Relaxed point defects in Sc3GeN2 (P63/mmc)

Each is one defect in a periodic cell, named by the atoms that it adds and removes. Nearby atoms may have rearranged, and its site needn't be the most stable one. Unless it was free, the lattice is the bulk crystal's, which may come from another functional.

One interstitial Cl atom (ClGe14N28Sc42), relaxed in r2SCAN with the lattice free:
85
Lattice="6.4842 5.5998 -0.0137 1.6306 -8.4107 0.017 0.0064 0.0395 -18.7107" pbc="T T T"
Sc 3.303 -5.555 -18.664
Sc 4.914 -2.766 -18.67
Sc 3.29 0.043 -18.663
Sc 0.04 0.063 -18.685
Sc 6.509 0.05 -18.668
Sc 4.891 2.848 -18.669
Sc 1.673 -2.762 -18.632
N 6.537 -1.819 -17.35
N 6.525 3.789 -17.351
N 1.665 -4.622 -17.332
N 4.912 -4.626 -17.334
N 3.286 -1.819 -17.332
N 1.658 0.986 -17.347
N 4.906 0.981 -17.346
Sc 1.669 -6.483 -16.183
Sc 3.293 -3.687 -16.169
Sc 6.536 -3.685 -16.188
Sc 1.661 -0.876 -16.182
Sc 4.909 -0.887 -16.185
Sc 3.282 1.921 -16.186
Sc 6.525 1.92 -16.187
Ge 1.661 -8.34 -13.999
Ge 3.285 -5.566 -14.004
Ge 4.928 -2.753 -14.011
Ge 1.661 -2.744 -14.009
Ge 3.289 0.05 -14.016
Ge 6.529 0.045 -14.017
Ge 4.911 2.865 -14.023
Sc 3.285 1.929 -11.854
Sc 6.526 1.927 -11.853
Sc 1.669 -6.475 -11.826
Sc 3.292 -3.677 -11.847
Sc 6.537 -3.678 -11.834
Sc 1.662 -0.868 -11.847
Sc 4.91 -0.879 -11.844
N 1.666 -4.607 -10.682
N 4.915 -4.61 -10.681
N 3.287 -1.806 -10.691
N 6.536 -1.807 -10.677
N 1.662 0.999 -10.69
N 4.909 0.993 -10.692
N 6.527 3.801 -10.697
Sc 3.3 -5.536 -9.354
Sc 4.921 -2.751 -9.352
Sc 1.665 -2.737 -9.379
Sc 3.296 0.06 -9.37
Sc 6.515 0.064 -9.362
Sc 4.903 2.868 -9.364
Sc 1.672 -8.331 -9.339
N 3.287 -3.69 -8.063
N 3.288 1.933 -8.074
N 1.678 -6.462 -7.978
N 6.544 -3.655 -8
N 1.677 -0.864 -8.022
N 4.911 -0.877 -8.031
N 6.515 1.947 -8.047
Sc 1.626 -4.568 -6.902
Sc 3.291 -1.882 -6.906
Sc 6.504 -1.774 -6.851
Sc 1.716 1.01 -6.908
Sc 4.868 1.006 -6.852
Sc 6.533 3.818 -6.911
Sc 4.928 -4.639 -6.82
Cl 1.779 -8.146 -5.059
Ge 3.11 -4.486 -4.653
Ge 6.445 0.215 -4.653
Ge 2.967 1.91 -4.663
Ge 5.251 2.848 -4.65
Ge 5.08 -2.782 -4.644
Ge 1.533 -2.513 -4.633
Ge 3.67 -0.499 -4.642
Sc 4.931 -4.678 -2.486
Sc 6.461 -1.815 -2.455
Sc 4.854 0.952 -2.464
Sc 1.629 -4.642 -2.404
Sc 3.265 -1.938 -2.411
Sc 1.732 0.935 -2.447
Sc 6.524 3.7 -2.376
N 1.678 -6.544 -1.364
N 6.538 -3.709 -1.305
N 1.662 -0.921 -1.295
N 4.91 -0.935 -1.279
N 3.261 1.864 -1.265
N 6.508 1.882 -1.267
N 3.279 -3.75 -1.24
